Relaxed structures: GaS on HfSe3

In the stack, the two sheets are strained by up to about 3% to share a cell.

The stack (Ga22Hf12S22Se36), relaxed in r2SCAN+rVV10:
92
Lattice="9.3329 0 0 -0.5174 13.0071 0 0 0 28.2968" pbc="T T F"
Se 5.211 0.843 7.001
Se 0.308 1.115 6.997
Se 8.236 3.01 6.999
Se 3.33 3.284 7
Se 1.928 5.18 7
Se 6.354 5.449 7
Se 4.952 7.346 7
Se 0.049 7.619 6.997
Se 7.978 9.513 6.999
Se 3.072 9.787 7
Se 1.669 11.683 7
Se 6.096 11.952 7.001
Hf 7.426 0.978 8.614
Hf 1.117 3.147 8.614
Hf 4.142 5.315 8.615
Hf 7.167 7.482 8.614
Hf 0.858 9.65 8.614
Hf 3.883 11.818 8.615
Se 2.759 0.979 9.577
Se 5.783 3.148 9.579
Se 8.807 5.315 9.58
Se 2.5 7.482 9.581
Se 5.523 9.65 9.579
Se 8.548 11.818 9.576
Se 8.936 2.062 10.579
Se 2.628 4.231 10.579
Se 5.654 6.399 10.579
Se 8.677 8.564 10.579
Se 2.369 10.733 10.58
Se 5.396 12.903 10.58
Hf 4.274 2.063 11.541
Hf 7.298 4.23 11.545
Hf 0.988 6.399 11.545
Hf 4.01 8.568 11.546
Hf 7.034 10.734 11.542
Hf 0.729 12.901 11.537
Se 2.06 1.938 13.131
Se -0.087 10.859 13.136
Se 3.453 0.032 13.158
Se 6.485 2.201 13.171
Se 5.083 4.098 13.156
Se 0.187 4.368 13.155
Se 8.102 6.254 13.169
Se 3.208 6.542 13.164
Se 1.79 8.429 13.16
Se 6.225 8.701 13.16
Se 4.823 10.597 13.172
Se 7.854 12.763 13.159
S 7.636 0.568 16.71
S 1.647 1.744 16.713
S 4.993 2.921 16.702
S 8.338 4.108 16.699
S 2.358 5.293 16.692
S 5.705 6.477 16.688
S -0.274 7.664 16.691
S 3.075 8.845 16.695
S 6.422 10.03 16.699
S 0.433 11.215 16.712
S 3.781 12.387 16.706
Ga 0.314 0.17 17.791
Ga 3.663 1.347 17.785
Ga 7.005 2.534 17.784
Ga 1.021 3.72 17.78
Ga 4.37 4.898 17.774
Ga 7.717 6.083 17.773
Ga 1.738 7.266 17.775
Ga 5.086 8.446 17.775
Ga 8.431 9.626 17.78
Ga 2.447 10.811 17.781
Ga 5.79 11.991 17.787
Ga 0.317 0.169 20.219
Ga 3.664 1.352 20.217
Ga 7.011 2.536 20.218
Ga 1.027 3.717 20.218
Ga 4.375 4.897 20.215
Ga 7.72 6.078 20.215
Ga 1.734 7.267 20.215
Ga 5.079 8.446 20.215
Ga 8.425 9.627 20.217
Ga 2.443 10.812 20.215
Ga 5.787 11.991 20.218
S 7.637 0.566 21.295
S 1.652 1.748 21.296
S 4.999 2.93 21.297
S 8.348 4.113 21.3
S 2.363 5.296 21.294
S 5.708 6.478 21.293
S -0.279 7.659 21.295
S 3.069 8.842 21.295
S 6.413 10.023 21.3
S 0.43 11.206 21.293
S 3.774 12.391 21.298
